Relaxed point defects in InVO4 (C2/m)

Each is one defect in a periodic cell, named by the atoms that it adds and removes. Nearby atoms may have rearranged, and its site needn't be the most stable one. Unless it was free, the lattice is the bulk crystal's, which may come from another functional.

N in place of one O atom (In16NO63V16, charge -1), loosely relaxed in r2SCAN:
96
Lattice="-8.4949 0 -6.8298 1.8099 -9.4298 -6.8225 -1.8099 -9.4298 6.8225" pbc="T T T"
O -6.72 -11.007 -11.461
O -6.728 -7.86 -11.462
In -5.166 -9.43 -11.207
O -6.559 -12.873 -9.412
O -6.551 -5.998 -9.41
O -5.74 -9.424 -9.184
V -5.509 -9.434 -7.513
O -4.73 -14.162 -7.093
O -4.747 -10.852 -7.051
O 0.376 -9.432 -7.109
O -4.732 -4.7 -7.093
O -4.724 -8.033 -7.036
O -7.259 -15.346 -6.854
O -7.274 -3.53 -6.859
In -8.416 -17.127 -6.84
In -3.349 -12.387 -6.827
In -8.479 -11.211 -6.829
In -8.482 -7.648 -6.829
In -3.351 -6.474 -6.824
In -8.413 -1.736 -6.839
O -1.998 -10.827 -6.572
O -7.098 -9.429 -6.571
O -1.973 -8.008 -6.555
O -6.965 -12.594 -6.404
O -6.955 -6.279 -6.401
V -6.333 -14.133 -6.175
V -1.175 -9.427 -6.153
V -6.337 -4.734 -6.177
O -3.36 -15.644 -4.701
O -3.471 -12.737 -4.7
O -8.635 -10.838 -4.728
O -8.644 -8.026 -4.729
O -3.471 -6.123 -4.696
O -3.36 -3.216 -4.703
O -6.108 -14.43 -4.525
O -0.83 -9.439 -4.497
O -6.114 -4.428 -4.528
In -1.832 -14.164 -4.313
In -7.005 -9.428 -4.313
In -1.832 -4.696 -4.313
O -5.422 -10.838 -4.155
O -5.43 -8.013 -4.154
O -5.392 -17.448 -4.127
O -0.378 -12.662 -4.142
O -0.371 -6.192 -4.14
O -5.387 -1.406 -4.125
V -4.239 -16.501 -3.401
V -9.379 -11.796 -3.438
V -4.244 -11.773 -3.425
V 0.871 -11.847 -3.38
V -9.379 -7.064 -3.436
V -4.245 -7.087 -3.423
V 0.872 -7.016 -3.379
V -4.238 -2.36 -3.402
O -8.099 -12.612 -2.726
O -3.029 -10.867 -2.711
O -3.037 -8.005 -2.712
O -8.092 -6.258 -2.724
O -3.092 -17.436 -2.622
O -3.086 -1.434 -2.622
In -6.674 -14.145 -2.527
In -1.487 -9.433 -2.522
In -6.674 -4.717 -2.528
O -2.406 -14.234 -2.304
O -7.622 -9.427 -2.334
O -2.404 -4.636 -2.303
O -5.06 -12.703 -2.159
O -5.06 -6.159 -2.157
O -5.094 -15.593 -2.121
O 0.091 -10.88 -2.105
O 0.082 -7.978 -2.104
O -5.092 -3.271 -2.124
V -7.343 -9.435 -0.65
V -2.138 -14.226 -0.638
V -2.137 -4.629 -0.637
O -1.369 -9.433 -0.27
O -1.459 -15.682 -0.165
O -1.266 -12.857 -0.2
O -6.58 -10.883 -0.199
O -6.55 -8.008 -0.188
O -1.249 -5.985 -0.19
O -1.472 -3.163 -0.174
In -5.155 -12.367 -0.016
In -5.156 -6.492 -0.014
O -3.74 -10.829 0.089
O -3.703 -7.991 0.112
O -3.753 -14.135 0.258
N -8.939 -9.429 0.264
O -3.751 -4.722 0.259
V -2.984 -9.424 0.612
O -2.836 -9.441 2.287
O -1.981 -12.819 2.644
O -1.972 -6.032 2.647
In -3.343 -9.433 4.318
O -1.786 -10.925 4.634
O -1.793 -7.932 4.633

N in place of one O atom (In16NO63V16, charge +1), loosely relaxed in r2SCAN:
96
Lattice="-8.4949 0 -6.8298 1.8099 -9.4298 -6.8225 -1.8099 -9.4298 6.8225" pbc="T T T"
O -6.773 -10.793 -11.524
O -6.637 -7.733 -11.41
In -5.169 -9.354 -11.109
V -7.55 -11.796 -10.27
O -6.297 -12.685 -9.603
O -5.804 -9.39 -9.124
N -6.56 -6.215 -8.88
V -5.515 -9.425 -7.465
O -6.948 -6.177 -7.514
O -4.687 -14.159 -7.107
O 0.434 -9.381 -7.058
O -4.741 -10.855 -7.049
O -4.736 -8.017 -6.983
O -4.769 -4.7 -7.023
In -3.327 -12.393 -6.861
In -8.462 -11.219 -6.805
In -3.329 -6.481 -6.79
In -8.464 -1.68 -6.816
O -7.021 -15.594 -6.73
O -7.1 -12.787 -6.667
O -1.962 -10.823 -6.647
O -7.124 -9.422 -6.554
O -1.924 -7.995 -6.573
O -7.137 -3.321 -6.592
V -6.428 -4.8 -6.369
V -6.3 -14.185 -6.199
V -1.173 -9.43 -6.151
O -3.412 -15.578 -4.677
O -3.437 -12.705 -4.712
O -8.55 -10.89 -4.667
O -8.51 -7.9 -4.721
O -3.43 -6.162 -4.662
O -6.443 -5.214 -4.749
O -3.465 -3.247 -4.697
O -6.151 -14.253 -4.514
O -0.898 -9.464 -4.485
In -1.818 -14.128 -4.296
In -6.987 -9.416 -4.289
In -1.866 -4.698 -4.265
O -0.189 -12.753 -4.221
O -5.51 -10.928 -4.164
O -5.317 -8.119 -4.172
O -5.481 -1.422 -4.19
O -5.355 -17.46 -4.084
O -0.288 -6.086 -4.014
V -4.202 -16.489 -3.37
V -4.312 -11.835 -3.431
V -4.211 -7.141 -3.396
V -4.27 -2.297 -3.437
V 0.848 -7.064 -3.271
O -8.303 -12.815 -2.709
O -3.158 -10.896 -2.667
O -3.099 -1.369 -2.685
O -3.002 -17.376 -2.616
O -3.027 -8.034 -2.622
O -8.294 -6.069 -2.635
In -6.648 -4.763 -2.596
In -6.7 -14.208 -2.514
In -1.56 -9.556 -2.509
O -2.382 -14.124 -2.281
O -7.539 -9.156 -2.289
O -5.123 -6.235 -2.156
O -2.357 -4.927 -2.229
O -5.068 -3.309 -2.208
O -5.071 -15.597 -2.091
O -5.127 -12.748 -2.135
O 0.073 -10.966 -2.13
O -0.026 -8.037 -2.115
V -2.189 -14.086 -0.607
V -7.304 -9.406 -0.637
V -2.065 -4.663 -0.594
O -6.741 -10.968 -0.361
O -1.436 -3.125 -0.378
O -1.406 -9.497 -0.259
O -1.38 -15.454 -0.065
O -1.482 -12.637 -0.144
In -0.026 -17.036 0.036
In -5.18 -12.328 -0.016
O -6.32 -8.2 -0.013
In -0.093 -7.719 0.002
In -5.114 -6.476 0.004
O -1.038 -5.856 0.046
O -3.982 -10.621 0.115
O -3.809 -14.102 0.285
O -8.908 -9.339 0.297
O -3.522 -7.813 0.275
O -3.694 -4.697 0.276
V -3.004 -9.37 0.658
O -2.734 -9.494 2.315
O -2.188 -12.64 2.689
O -2.116 -6.167 2.698
V -0.933 -11.797 3.413
V -0.91 -7.05 3.432
In -3.307 -9.416 4.326
O -1.657 -10.824 4.71
O -1.746 -7.949 4.716

N in place of one O atom (In16NO63V16, charge +3), loosely relaxed in r2SCAN:
96
Lattice="-8.4949 0 -6.8298 1.8099 -9.4298 -6.8225 -1.8099 -9.4298 6.8225" pbc="T T T"
O -6.693 -10.868 -11.496
O -6.66 -7.796 -11.529
In -5.125 -9.406 -11.122
V -7.53 -11.789 -10.207
N -6.935 -5.601 -9.633
O -6.399 -12.726 -9.411
O -7.677 -4.69 -9.448
O -5.789 -9.406 -9.141
V -5.467 -9.333 -7.484
O -4.672 -14.151 -7.084
O -4.833 -7.819 -7.119
O -4.661 -4.786 -7.074
O -4.475 -10.603 -7.022
O 0.475 -9.454 -7.013
In -8.36 -16.998 -6.879
In -8.376 -11.265 -6.875
O -7.175 -5.98 -6.85
O -7.256 -15.243 -6.837
In -3.312 -12.323 -6.804
In -8.454 -7.635 -6.79
In -3.226 -6.524 -6.794
O -6.826 -3.168 -6.781
In -8.402 -1.797 -6.796
O -2.012 -8.254 -6.737
O -6.769 -12.492 -6.463
O -7.079 -9.426 -6.548
V -6.262 -14.068 -6.173
O -1.755 -10.936 -6.164
V -6.299 -4.68 -6.231
V -1.063 -9.429 -6.048
O -3.318 -15.605 -4.708
O -3.5 -12.745 -4.702
O -8.541 -10.997 -4.662
O -8.605 -8.033 -4.696
O -3.378 -6.252 -4.675
O -3.501 -3.207 -4.684
O -6.197 -4.727 -4.558
O -6.094 -14.315 -4.504
O -0.674 -8.955 -4.374
O -0.463 -6.198 -4.423
O -5.548 -17.246 -4.316
In -1.797 -14.085 -4.289
In -6.957 -9.447 -4.293
In -1.963 -4.669 -4.298
O -5.311 -10.762 -4.192
O -5.514 -7.925 -4.156
O -0.208 -12.698 -4.129
O -5.248 -1.194 -3.973
V 0.447 -7.385 -3.725
V -4.261 -16.52 -3.534
V -4.263 -11.8 -3.42
V -9.391 -7.067 -3.425
V -4.258 -7.127 -3.399
V -4.183 -2.287 -3.313
O -3.222 -17.649 -2.886
O -3.009 -10.978 -2.668
O -8.182 -6.187 -2.695
O -3.166 -8.153 -2.632
In -6.518 -14.347 -2.483
In -1.565 -9.497 -2.469
In -6.642 -4.732 -2.507
O -2.9 -1.544 -2.497
O -2.411 -13.952 -2.289
O -7.511 -9.59 -2.29
O -2.353 -4.634 -2.271
O -5.248 -12.646 -2.164
O -4.917 -15.659 -2.118
O 0.072 -10.854 -2.135
O 0.031 -7.87 -2.106
O -4.982 -6.123 -2.139
O -5.091 -3.216 -2.113
V -2.122 -14.189 -0.646
V -7.255 -9.36 -0.641
V -2.101 -4.741 -0.607
O -1.54 -15.763 -0.404
O -6.601 -7.837 -0.356
O -1.378 -9.467 -0.232
O -1.524 -6.27 -0.203
O -1.114 -12.966 -0.074
O -1.164 -3.459 -0.06
In -5.213 -12.376 -0.021
O -6.347 -10.617 -0.002
In -5.068 -6.455 -0.012
O -3.614 -10.967 0.127
O -3.744 -14.117 0.264
O -8.884 -9.379 0.267
O -3.717 -4.65 0.283
O -3.833 -8.193 0.369
V -2.938 -9.554 0.652
O -2.595 -9.802 2.426
O -2.277 -12.583 2.49
O -2.077 -6.125 2.695
V -1.552 -11.198 3.007
In -3.417 -9.328 4.477
O -1.694 -10.96 4.69
O -1.733 -8.036 4.668

N in place of one O atom (In16NO63V16, atomic moments summing to 0.7 μB), relaxed in r2SCAN:
96
Lattice="-8.4949 0 -6.8298 1.8099 -9.4298 -6.8225 -1.8099 -9.4298 6.8225" pbc="T T T"
O -6.823 -10.875 -11.532
O -6.73 -7.946 -11.54
In -5.178 -9.463 -11.15
O -6.471 -6.065 -9.571
O -6.399 -12.721 -9.508
N -5.728 -9.598 -9.09
V -5.474 -9.361 -7.378
O -4.983 -7.754 -7.167
O -4.725 -14.161 -7.1
O 0.41 -9.421 -7.099
O -4.737 -4.706 -7.103
O -4.504 -10.656 -6.934
In -8.475 -17.078 -6.842
O -7.32 -15.321 -6.751
In -3.332 -12.397 -6.82
In -8.45 -7.653 -6.838
In -3.326 -6.498 -6.848
O -7.328 -5.87 -6.806
O -2.201 -8.277 -6.737
O -6.905 -12.537 -6.527
O -1.743 -11.058 -6.527
O -7.12 -9.45 -6.522
O -6.918 -3.093 -6.478
V -6.333 -14.082 -6.19
V -1.191 -9.504 -6.186
V -6.346 -4.652 -6.195
O -3.349 -15.661 -4.71
O -3.434 -12.711 -4.686
O -8.65 -10.879 -4.682
O -8.513 -7.934 -4.707
O -3.413 -6.19 -4.729
O -3.468 -3.293 -4.694
O -6.075 -14.25 -4.531
O -0.936 -9.345 -4.527
O -6.113 -4.889 -4.541
In -1.833 -14.146 -4.308
In -7.003 -9.464 -4.302
In -1.851 -4.714 -4.316
O -5.493 -17.38 -4.221
O -0.26 -12.741 -4.164
O -5.463 -10.91 -4.169
O -5.372 -8.098 -4.183
O -0.36 -6.206 -4.188
O -5.328 -1.352 -4.143
V -4.275 -16.528 -3.456
V 0.885 -7.054 -3.453
V -9.393 -11.823 -3.376
V -4.255 -11.778 -3.409
V 0.891 -11.805 -3.405
V -9.394 -7.059 -3.431
V -4.239 -7.104 -3.448
V -4.22 -2.348 -3.391
O -3.172 -17.53 -2.704
O -3.113 -10.792 -2.68
O -3.017 -7.959 -2.699
O -8.234 -6.141 -2.66
O -8.16 -12.672 -2.619
O -2.988 -1.493 -2.644
In -6.655 -14.157 -2.522
In -1.501 -9.411 -2.513
In -6.661 -4.737 -2.527
O -2.376 -14.003 -2.294
O -7.581 -9.496 -2.303
O -2.437 -4.627 -2.309
O -5.036 -15.583 -2.152
O -5.064 -6.191 -2.16
O -5.087 -12.674 -2.121
O -0.003 -10.947 -2.12
O 0.17 -8.022 -2.14
O -5.13 -3.229 -2.135
V -2.155 -4.813 -0.658
V -2.15 -14.213 -0.635
V -7.318 -9.367 -0.642
O -1.599 -15.773 -0.323
O -1.391 -9.429 -0.271
O -6.751 -7.827 -0.277
O -1.581 -6.365 -0.339
O -6.338 -10.623 -0.11
O -1.177 -3.569 -0.096
O -1.174 -12.987 -0.03
In -5.166 -12.361 0.002
In -0.021 -11.22 0.012
O -3.987 -8.291 -0.009
In -5.131 -6.521 -0.024
In -0.043 -1.797 0
O -3.763 -14.145 0.26
O -8.924 -9.448 0.26
O -3.756 -4.742 0.26
O -3.555 -11.057 0.364
V -2.998 -9.488 0.632
O -2.777 -9.221 2.284
O -2.061 -6.115 2.649
O -2.033 -12.815 2.739
In -3.324 -9.408 4.298
O -1.781 -10.912 4.7
O -1.718 -7.984 4.68

N in place of one O atom (In16NO63V16, charge +2, atomic moments summing to 0.7 μB), loosely relaxed in r2SCAN:
96
Lattice="-8.4949 0 -6.8298 1.8099 -9.4298 -6.8225 -1.8099 -9.4298 6.8225" pbc="T T T"
O -6.809 -10.764 -11.539
O -6.67 -7.78 -11.479
In -5.17 -9.356 -11.091
V -7.508 -11.81 -10.274
O -6.209 -12.637 -9.607
O -5.866 -9.32 -9.118
N -6.665 -6.362 -9.049
O -6.861 -6.459 -7.736
V -5.493 -9.463 -7.47
O -4.594 -10.852 -7.169
O -4.595 -14.152 -7.081
O 0.418 -9.312 -7.055
O -4.995 -4.759 -7.086
In -8.449 -16.978 -6.861
O -4.737 -8.066 -6.945
In -3.186 -12.358 -6.808
In -8.47 -11.273 -6.816
In -3.44 -6.441 -6.795
In -8.447 -1.586 -6.833
O -6.987 -15.53 -6.734
O -6.995 -12.739 -6.727
O -1.996 -8.01 -6.606
O -7.205 -3.282 -6.558
O -7.098 -9.512 -6.546
V -6.748 -4.862 -6.436
V -6.225 -14.134 -6.203
O -1.845 -10.766 -6.183
V -1.092 -9.274 -6.032
O -6.517 -5.192 -4.83
O -3.384 -15.593 -4.68
O -3.43 -12.761 -4.715
O -8.54 -7.974 -4.74
O -8.53 -11.007 -4.638
O -3.426 -6.192 -4.635
O -3.506 -3.25 -4.646
O -6.14 -14.152 -4.512
O -0.655 -8.903 -4.354
In -1.797 -14.144 -4.255
In -6.996 -9.5 -4.292
O -0.117 -12.815 -4.202
O -5.37 -10.858 -4.154
O -5.503 -8.002 -4.24
O -0.263 -6.054 -4.165
In -1.948 -4.693 -4.2
O -5.393 -17.422 -4.143
O -5.497 -1.409 -4.076
V 0.548 -7.333 -3.529
V -4.235 -16.48 -3.394
V -4.28 -11.883 -3.409
V -4.297 -7.186 -3.432
V -9.39 -7.057 -3.441
V -4.264 -2.286 -3.365
O -3.04 -11.043 -2.654
O -3.212 -8.228 -2.71
O -8.273 -6.064 -2.696
O -3.062 -17.393 -2.631
O -8.471 -12.95 -2.645
In -6.623 -4.756 -2.576
O -3.087 -1.378 -2.59
In -6.762 -14.225 -2.528
In -1.587 -9.582 -2.495
O -2.444 -14.074 -2.273
O -7.513 -9.216 -2.285
O 0.075 -10.968 -2.169
O -5.086 -6.21 -2.168
O -5.125 -15.604 -2.107
O -5.196 -12.73 -2.13
O -2.071 -5.053 -2.071
O -4.982 -3.344 -2.141
O -0.258 -7.932 -2.048
V -2.246 -14.132 -0.598
V -7.27 -9.393 -0.625
V -1.823 -4.642 -0.461
O -1.454 -3.032 -0.402
O -6.78 -10.965 -0.276
O -1.469 -15.558 -0.167
O -1.398 -9.585 -0.233
O -1.426 -12.767 -0.075
In -5.279 -12.376 0.007
O -6.263 -8.183 -0.049
In -0.063 -7.745 0.015
In -5.022 -6.471 0.001
O -4.013 -10.659 0.112
O -3.432 -7.822 0.195
O -0.394 -5.517 0.201
O -3.879 -14.113 0.296
O -8.891 -9.289 0.29
O -3.497 -4.73 0.32
V -3.015 -9.413 0.634
O -2.772 -9.503 2.296
O -2.102 -6.197 2.626
O -2.302 -12.621 2.711
V -0.994 -11.85 3.428
In -3.325 -9.384 4.305
O -1.668 -10.802 4.695
O -1.734 -7.942 4.676

One O vacancy (In16O63V16), relaxed in r2SCAN:
95
Lattice="-8.4949 0 -6.8298 1.8099 -9.4298 -6.8225 0 -18.8596 0" pbc="T T T"
O -6.699 -7.904 -11.557
O -6.751 -20.318 -11.543
O -6.732 -17.355 -11.484
O -6.754 -10.904 -11.502
O -4.436 -23.868 -11.437
O -4.294 -14.15 -11.371
In -5.186 -9.43 -11.154
In -5.184 -18.846 -11.131
O -3.559 -26.921 -10.998
O -3.609 -20.269 -10.997
O -3.626 -17.429 -10.949
O -3.632 -10.871 -10.944
V -7.571 -21.244 -10.258
V -2.447 -21.187 -10.242
V -7.588 -16.466 -10.199
V -2.438 -16.513 -10.235
V -2.43 -11.764 -10.226
O -6.373 -22.153 -9.543
O -6.431 -12.727 -9.495
O -6.462 -6.116 -9.498
O -6.447 -15.516 -9.418
In -4.84 -14.127 -9.37
In -4.861 -23.606 -9.35
O -5.743 -18.954 -9.124
O -5.74 -9.349 -9.132
O -3.309 -25.072 -8.975
O -3.299 -22.117 -8.99
O -3.257 -15.583 -8.958
O -3.26 -12.691 -8.939
V -0.351 -23.551 -7.495
V -5.497 -18.854 -7.469
V -0.367 -14.149 -7.462
V -5.515 -9.466 -7.478
O 0.359 -22.088 -7.128
O 0.41 -18.84 -7.074
O -4.875 -17.335 -7.084
O -4.817 -14.208 -7.101
O -4.898 -10.973 -7.089
O 0.365 -9.575 -7.11
O -4.722 -4.726 -7.098
O 0.567 -24.852 -7.022
O 0.351 -15.581 -6.988
O 0.435 -12.78 -6.966
O -4.611 -20.167 -6.948
O -4.64 -8.156 -6.931
In -3.331 -21.819 -6.825
In 1.796 -20.613 -6.826
In 1.795 -17.082 -6.82
In -7.964 -16.595 -6.785
In -3.334 -15.939 -6.835
In -3.358 -12.359 -6.82
In 1.799 -11.17 -6.827
In -3.328 -6.512 -6.83
O -2.047 -17.563 -6.669
O -7.124 -6.091 -6.683
O -7.076 -3.278 -6.668
O -1.946 -23.588 -6.559
O -7.076 -18.876 -6.565
O -1.99 -14.132 -6.564
O -7.281 -12.946 -6.635
O -2.104 -10.725 -6.597
O -7.119 -9.415 -6.567
O -1.83 -7.938 -6.625
O -1.866 -20.346 -6.531
V -6.387 -14.264 -6.249
V -1.161 -9.406 -6.175
V -6.337 -4.7 -6.208
V -1.179 -18.883 -6.132
O -3.421 -15.617 -4.71
O -3.473 -12.71 -4.693
O -3.426 -6.178 -4.693
O -3.423 -3.262 -4.682
O -0.924 -18.778 -4.476
O -0.883 -9.433 -4.511
In -1.846 -14.151 -4.309
In -1.826 -4.719 -4.317
O -0.227 -22.182 -4.173
O -0.275 -6.152 -4.165
O -0.278 -15.564 -4.108
O -0.296 -12.718 -4.125
V -4.239 -16.534 -3.424
V 0.896 -11.804 -3.406
V 0.904 -7.068 -3.435
O -3.059 -17.42 -2.673
O -3.077 -10.848 -2.682
O -3.082 -8.01 -2.679
O -3.074 -1.391 -2.697
In -1.505 -9.42 -2.523
In -1.473 -18.815 -2.442
O -2.464 -14.201 -2.324
O -2.383 -4.699 -2.302
O 0.092 -20.342 -2.163
O 0.14 -17.352 -2.05
O 0.099 -10.874 -2.122
O 0.071 -7.967 -2.139
